Relaxed structures from a DFT study of Pt(MeCp)Me3 adsorbed on bare TiN(100)

They can include metastable forms and reference structures, such as a clean host or a free molecule. Learned potentials proposed many of the starting structures, and made any amorphous part.

A slab (C9H16N52PtTi52), relaxed in r2SCAN+rVV10 with the first 52 atoms held:
130
Lattice="10.77 0 0 0 10.77 0 0 0 27" pbc="T T F"
N 0 0 5
Ti 2.071 0.414 5
N 4.142 0.828 5
Ti 6.213 1.243 5
N 8.285 1.657 5
Ti 10.356 2.071 5
N 1.657 2.485 5
Ti 3.728 2.9 5
N 5.799 3.314 5
Ti 7.87 3.728 5
N 9.941 4.142 5
Ti 1.243 4.557 5
N 3.314 4.971 5
Ti 5.385 5.385 5
N 7.456 5.799 5
Ti 9.527 6.213 5
N 0.828 6.628 5
Ti 2.9 7.042 5
N 4.971 7.456 5
Ti 7.042 7.87 5
N 9.113 8.285 5
Ti 0.414 8.699 5
N 2.485 9.113 5
Ti 4.557 9.527 5
N 6.628 9.941 5
Ti 8.699 10.356 5
Ti 0 0 7.112
N 2.071 0.414 7.112
Ti 4.142 0.828 7.112
N 6.213 1.243 7.112
Ti 8.285 1.657 7.112
N 10.356 2.071 7.112
Ti 1.657 2.485 7.112
N 3.728 2.9 7.112
Ti 5.799 3.314 7.112
N 7.87 3.728 7.112
Ti 9.941 4.142 7.112
N 1.243 4.557 7.112
Ti 3.314 4.971 7.112
N 5.385 5.385 7.112
Ti 7.456 5.799 7.112
N 9.527 6.213 7.112
Ti 0.828 6.628 7.112
N 2.9 7.042 7.112
Ti 4.971 7.456 7.112
N 7.042 7.87 7.112
Ti 9.113 8.285 7.112
N 0.414 8.699 7.112
Ti 2.485 9.113 7.112
N 4.557 9.527 7.112
Ti 6.628 9.941 7.112
N 8.699 10.356 7.112
N 0.004 -0.001 9.248
Ti 2.084 0.388 9.239
Ti 6.204 1.232 9.225
N 8.287 1.656 9.239
Ti 10.369 2.066 9.232
Ti 3.725 2.878 9.214
N 5.799 3.313 9.231
Ti 7.877 3.728 9.223
N 9.945 4.141 9.24
Ti 1.24 4.561 9.229
N 3.312 4.974 9.236
Ti 5.384 5.391 9.222
N 7.455 5.802 9.239
Ti 9.531 6.215 9.227
N 0.83 6.629 9.243
Ti 2.893 7.076 9.215
N 4.965 7.462 9.243
Ti 7.027 7.874 9.228
N 9.115 8.286 9.239
Ti 0.443 8.705 9.215
Ti 4.527 9.534 9.239
N 6.621 9.939 9.245
Ti 8.705 10.357 9.228
N 4.142 0.825 9.258
N 1.661 2.477 9.253
N 2.485 9.117 9.279
Ti 8.291 1.656 11.227
Ti 5.798 3.318 11.216
Ti 9.947 4.141 11.235
Ti 3.318 4.965 11.214
Ti 7.452 5.803 11.232
Ti 9.102 8.286 11.223
Ti 6.636 9.944 11.246
N 2.074 0.414 11.349
Ti 4.15 0.837 11.329
N 6.23 1.249 11.336
Ti 1.666 2.485 11.261
N 3.732 2.923 11.299
Ti 0.83 6.627 11.27
N 2.906 7.031 11.29
Ti 4.96 7.454 11.259
N 0.398 8.693 11.273
N 4.553 9.53 11.337
Ti 10.769 10.764 11.272
N 10.357 2.074 11.381
N 7.873 3.729 11.377
N 1.249 4.552 11.373
N 5.383 5.381 11.371
N 9.519 6.212 11.367
N 7.041 7.87 11.377
N 8.695 10.356 11.369
Ti 2.468 9.105 11.566
H 0.337 0.096 13.539
H 1.725 6.277 13.489
H 0.169 7.215 13.459
H 4.813 7.995 13.482
H 5.214 2.359 13.576
H 5.901 9.57 13.609
H 10.311 9.26 13.704
C 4.392 1.71 13.853
C 1.171 7.129 13.912
H 6.687 0.357 14.004
H 3.778 6.651 14.021
Pt 2.233 8.893 13.982
H 2.681 3.156 14.11
C 0.364 9.889 14.065
C 4.559 0.388 14.226
C 3.07 2.151 14.233
C 3.989 7.717 14.168
C 5.871 10.451 14.268
C 2.446 1.104 14.85
C 3.297 10.695 14.813
H 0.977 6.849 14.956
H 0.111 10.163 15.098
H 4.447 7.818 15.161
H 1.458 1.134 15.283
H 6.077 10.054 15.266
H 3.402 10.12 15.738

A slab (C9H16N52PtTi52), relaxed in r2SCAN+rVV10 with the first 52 atoms held:
130
Lattice="10.77 0 0 0 10.77 0 0 0 27" pbc="T T F"
N 0 0 5
Ti 2.071 0.414 5
N 4.142 0.828 5
Ti 6.213 1.243 5
N 8.285 1.657 5
Ti 10.356 2.071 5
N 1.657 2.485 5
Ti 3.728 2.9 5
N 5.799 3.314 5
Ti 7.87 3.728 5
N 9.941 4.142 5
Ti 1.243 4.557 5
N 3.314 4.971 5
Ti 5.385 5.385 5
N 7.456 5.799 5
Ti 9.527 6.213 5
N 0.828 6.628 5
Ti 2.9 7.042 5
N 4.971 7.456 5
Ti 7.042 7.87 5
N 9.113 8.285 5
Ti 0.414 8.699 5
N 2.485 9.113 5
Ti 4.557 9.527 5
N 6.628 9.941 5
Ti 8.699 10.356 5
Ti 0 0 7.112
N 2.071 0.414 7.112
Ti 4.142 0.828 7.112
N 6.213 1.243 7.112
Ti 8.285 1.657 7.112
N 10.356 2.071 7.112
Ti 1.657 2.485 7.112
N 3.728 2.9 7.112
Ti 5.799 3.314 7.112
N 7.87 3.728 7.112
Ti 9.941 4.142 7.112
N 1.243 4.557 7.112
Ti 3.314 4.971 7.112
N 5.385 5.385 7.112
Ti 7.456 5.799 7.112
N 9.527 6.213 7.112
Ti 0.828 6.628 7.112
N 2.9 7.042 7.112
Ti 4.971 7.456 7.112
N 7.042 7.87 7.112
Ti 9.113 8.285 7.112
N 0.414 8.699 7.112
Ti 2.485 9.113 7.112
N 4.557 9.527 7.112
Ti 6.628 9.941 7.112
N 8.699 10.356 7.112
Ti 2.043 0.409 9.218
N 4.141 0.826 9.242
Ti 6.228 1.234 9.233
N 8.288 1.653 9.244
Ti 10.362 2.039 9.211
N 1.657 2.483 9.238
Ti 3.726 2.894 9.223
N 5.802 3.31 9.239
Ti 7.873 3.729 9.224
N 9.942 4.14 9.239
Ti 1.243 4.545 9.226
N 3.313 4.971 9.238
Ti 5.389 5.387 9.226
N 7.457 5.802 9.23
Ti 9.519 6.231 9.23
N 0.823 6.633 9.245
Ti 2.891 7.047 9.221
N 4.969 7.459 9.234
Ti 7.052 7.88 9.225
Ti 0.398 8.728 9.232
N 2.481 9.114 9.247
Ti 4.556 9.53 9.235
Ti 8.722 10.351 9.238
N 9.114 8.288 9.257
N 6.635 9.943 9.259
N 10.768 10.768 9.275
Ti 4.159 0.825 11.229
Ti 5.801 3.307 11.229
Ti 9.94 4.147 11.223
Ti 3.311 4.97 11.229
Ti 7.454 5.796 11.241
Ti 0.832 6.618 11.229
Ti 4.956 7.463 11.219
N 2.082 0.415 11.291
Ti 8.291 1.664 11.26
N 10.355 2.091 11.268
Ti 1.661 2.482 11.262
N 7.026 7.86 11.298
Ti 9.117 8.278 11.315
N 0.413 8.7 11.339
Ti 2.471 9.12 11.263
Ti 6.635 9.937 11.289
N 8.698 10.353 11.336
N 6.215 1.246 11.386
N 3.735 2.899 11.365
N 7.872 3.732 11.361
N 1.242 4.559 11.372
N 5.376 5.383 11.367
N 9.533 6.209 11.363
N 2.895 7.038 11.376
N 4.555 9.526 11.382
Ti 10.764 0.021 11.569
H 1.244 2.763 13.43
H 6.627 6.248 13.403
H 8.416 1.842 13.556
H 2.434 9.944 13.595
H 2.485 1.469 13.691
H 8.346 5.755 13.661
H 9.797 2.926 13.839
Pt 10.769 0.377 13.947
H 1.216 8.657 13.863
C 1.488 1.825 13.971
C 7.538 6.414 13.997
C 7.959 7.844 14.026
C 9.367 1.953 14.115
H 5.971 8.91 14.098
C 1.512 9.672 14.145
C 9.238 8.31 14.211
C 7.054 8.971 14.152
H 10.113 7.679 14.304
C 7.787 10.079 14.486
C 9.207 9.741 14.55
H 7.375 0.281 14.72
H 1.557 2.172 15.011
H 7.27 6.073 15.002
H 9.025 2.038 15.157
H 1.825 9.633 15.197
H 9.606 9.905 15.567

A slab (C9H16N52PtTi52), relaxed in rev-vdW-DF2 with the first 52 atoms held:
130
Lattice="10.7851 0 0 0 10.7851 0 0 0 27.0378" pbc="T T F"
N 0 0 5.007
Ti 2.074 0.415 5.007
N 4.148 0.829 5.007
Ti 6.222 1.245 5.007
N 8.297 1.659 5.007
Ti 10.37 2.074 5.007
N 1.659 2.489 5.007
Ti 3.733 2.904 5.007
N 5.807 3.319 5.007
Ti 7.881 3.733 5.007
N 9.955 4.148 5.007
Ti 1.245 4.563 5.007
N 3.319 4.978 5.007
Ti 5.393 5.393 5.007
N 7.466 5.807 5.007
Ti 9.54 6.222 5.007
N 0.829 6.637 5.007
Ti 2.904 7.052 5.007
N 4.978 7.466 5.007
Ti 7.052 7.881 5.007
N 9.126 8.297 5.007
Ti 0.415 8.711 5.007
N 2.489 9.126 5.007
Ti 4.563 9.54 5.007
N 6.637 9.955 5.007
Ti 8.711 10.37 5.007
Ti 0 0 7.122
N 2.074 0.415 7.122
Ti 4.148 0.829 7.122
N 6.222 1.245 7.122
Ti 8.297 1.659 7.122
N 10.37 2.074 7.122
Ti 1.659 2.489 7.122
N 3.733 2.904 7.122
Ti 5.807 3.319 7.122
N 7.881 3.733 7.122
Ti 9.955 4.148 7.122
N 1.245 4.563 7.122
Ti 3.319 4.978 7.122
N 5.393 5.393 7.122
Ti 7.466 5.807 7.122
N 9.54 6.222 7.122
Ti 0.829 6.637 7.122
N 2.904 7.052 7.122
Ti 4.978 7.466 7.122
N 7.052 7.881 7.122
Ti 9.126 8.297 7.122
N 0.415 8.711 7.122
Ti 2.489 9.126 7.122
N 4.563 9.54 7.122
Ti 6.637 9.955 7.122
N 8.711 10.37 7.122
Ti 2.046 0.409 9.228
Ti 6.236 1.235 9.242
Ti 10.377 2.042 9.221
N 1.659 2.486 9.25
Ti 3.731 2.899 9.232
Ti 7.883 3.733 9.232
N 9.956 4.146 9.25
Ti 1.245 4.552 9.234
Ti 5.396 5.393 9.234
N 7.467 5.809 9.241
Ti 9.533 6.239 9.239
Ti 2.896 7.057 9.229
N 4.976 7.469 9.246
Ti 7.062 7.891 9.235
Ti 0.398 8.74 9.242
Ti 4.563 9.543 9.243
Ti 8.734 10.365 9.247
N 4.147 0.827 9.255
N 8.299 1.655 9.256
N 5.809 3.314 9.252
N 3.318 4.977 9.251
N 0.825 6.642 9.257
N 9.126 8.299 9.269
N 2.485 9.127 9.259
N 6.644 9.956 9.27
N 10.783 10.783 9.291
Ti 4.162 0.827 11.242
Ti 5.808 3.312 11.243
Ti 9.954 4.152 11.235
Ti 3.316 4.976 11.242
Ti 0.833 6.628 11.243
Ti 4.964 7.472 11.232
N 2.085 0.415 11.311
Ti 8.3 1.667 11.272
N 10.369 2.095 11.287
Ti 1.663 2.487 11.272
Ti 7.463 5.802 11.251
N 7.036 7.869 11.316
Ti 9.128 8.287 11.327
Ti 2.477 9.131 11.273
Ti 6.644 9.95 11.301
N 6.222 1.247 11.4
N 3.739 2.903 11.38
N 7.882 3.736 11.374
N 1.243 4.565 11.386
N 5.383 5.39 11.381
N 9.545 6.217 11.379
N 2.899 7.048 11.389
N 0.415 8.711 11.357
N 4.561 9.538 11.395
N 8.708 10.366 11.354
Ti 10.778 0.02 11.584
H 6.636 6.221 13.42
H 1.248 2.761 13.456
H 8.418 1.842 13.58
H 2.433 9.943 13.622
H 2.492 1.455 13.734
H 8.365 5.738 13.719
H 9.811 2.934 13.867
H 1.206 8.651 13.912
Pt 10.775 0.37 13.971
C 1.49 1.821 14.009
C 7.543 6.403 14.032
C 7.955 7.839 14.048
C 9.373 1.957 14.146
H 5.952 8.899 14.117
C 9.238 8.315 14.235
C 7.043 8.967 14.168
C 1.509 9.675 14.185
H 10.121 7.683 14.335
C 7.772 10.084 14.502
C 9.198 9.749 14.576
H 7.351 0.275 14.738
H 7.251 6.073 15.045
H 1.55 2.172 15.057
H 9.032 2.04 15.197
H 1.826 9.651 15.245
H 9.592 9.916 15.603

A slab (C9H16N52PtTi52), relaxed in vdW-DF2 with the first 52 atoms held:
130
Lattice="11.0371 0 0 0 11.0371 0 0 0 27.6696" pbc="T T F"
N 0 0 5.124
Ti 2.122 0.424 5.124
N 4.245 0.849 5.124
Ti 6.367 1.274 5.124
N 8.491 1.698 5.124
Ti 10.613 2.122 5.124
N 1.698 2.547 5.124
Ti 3.821 2.972 5.124
N 5.943 3.396 5.124
Ti 8.065 3.821 5.124
N 10.188 4.245 5.124
Ti 1.274 4.67 5.124
N 3.396 5.094 5.124
Ti 5.519 5.519 5.124
N 7.641 5.943 5.124
Ti 9.763 6.367 5.124
N 0.849 6.792 5.124
Ti 2.972 7.217 5.124
N 5.094 7.641 5.124
Ti 7.217 8.065 5.124
N 9.339 8.491 5.124
Ti 0.424 8.915 5.124
N 2.547 9.339 5.124
Ti 4.67 9.763 5.124
N 6.792 10.188 5.124
Ti 8.915 10.613 5.124
Ti 0 0 7.288
N 2.122 0.424 7.288
Ti 4.245 0.849 7.288
N 6.367 1.274 7.288
Ti 8.491 1.698 7.288
N 10.613 2.122 7.288
Ti 1.698 2.547 7.288
N 3.821 2.972 7.288
Ti 5.943 3.396 7.288
N 8.065 3.821 7.288
Ti 10.188 4.245 7.288
N 1.274 4.67 7.288
Ti 3.396 5.094 7.288
N 5.519 5.519 7.288
Ti 7.641 5.943 7.288
N 9.763 6.367 7.288
Ti 0.849 6.792 7.288
N 2.972 7.217 7.288
Ti 5.094 7.641 7.288
N 7.217 8.065 7.288
Ti 9.339 8.491 7.288
N 0.424 8.915 7.288
Ti 2.547 9.339 7.288
N 4.67 9.763 7.288
Ti 6.792 10.188 7.288
N 8.915 10.613 7.288
Ti 3.819 2.965 9.45
Ti 2.963 7.222 9.447
Ti 2.079 0.416 9.458
N 4.243 0.845 9.483
Ti 6.385 1.263 9.458
N 8.493 1.695 9.481
Ti 10.621 2.074 9.452
N 1.698 2.544 9.471
N 5.946 3.392 9.478
Ti 8.069 3.823 9.451
N 10.189 4.241 9.479
Ti 1.272 4.655 9.451
N 3.395 5.093 9.478
Ti 5.523 5.521 9.451
N 7.643 5.946 9.467
Ti 9.757 6.388 9.458
N 0.845 6.799 9.487
N 5.091 7.645 9.474
Ti 7.226 8.077 9.459
N 9.341 8.493 9.492
Ti 0.406 8.96 9.467
N 2.543 9.34 9.483
Ti 4.667 9.767 9.46
N 6.802 10.19 9.496
Ti 8.954 10.61 9.474
N 11.034 11.035 9.48
Ti 4.267 0.847 11.511
Ti 8.489 1.705 11.535
Ti 1.704 2.546 11.528
Ti 5.941 3.391 11.511
Ti 10.184 4.257 11.504
Ti 3.396 5.094 11.511
Ti 7.636 5.94 11.516
Ti 0.859 6.775 11.514
Ti 5.079 7.649 11.503
Ti 2.529 9.347 11.535
N 2.123 0.425 11.584
N 10.613 2.13 11.565
N 3.825 2.97 11.635
N 8.066 3.824 11.63
N 1.273 4.672 11.642
N 5.511 5.518 11.636
N 9.768 6.362 11.637
N 2.968 7.213 11.643
N 7.205 8.059 11.587
Ti 9.354 8.482 11.579
N 0.425 8.921 11.622
N 4.669 9.763 11.65
Ti 6.795 10.178 11.558
N 8.92 10.613 11.621
N 6.367 1.276 11.653
Ti 11.024 0.029 11.985
H 6.964 6.366 13.79
H 1.358 2.654 13.854
H 8.689 1.809 13.985
H 2.448 10.014 14.061
H 2.546 1.35 14.228
H 10.064 2.893 14.323
H 8.618 5.887 14.299
Pt 0 0.287 14.395
H 1.202 8.775 14.396
C 1.56 1.754 14.463
C 7.771 6.54 14.519
C 9.609 1.932 14.585
C 8.182 7.987 14.598
H 6.188 9.06 14.598
C 1.539 9.784 14.643
C 7.266 9.121 14.701
C 9.458 8.453 14.841
H 10.335 7.829 14.944
C 7.986 10.239 15.058
C 9.415 9.896 15.167
H 7.568 0.174 15.272
H 1.569 2.118 15.496
H 7.349 6.206 15.474
H 9.264 1.99 15.624
H 1.848 9.793 15.695
H 9.84 10.122 16.154
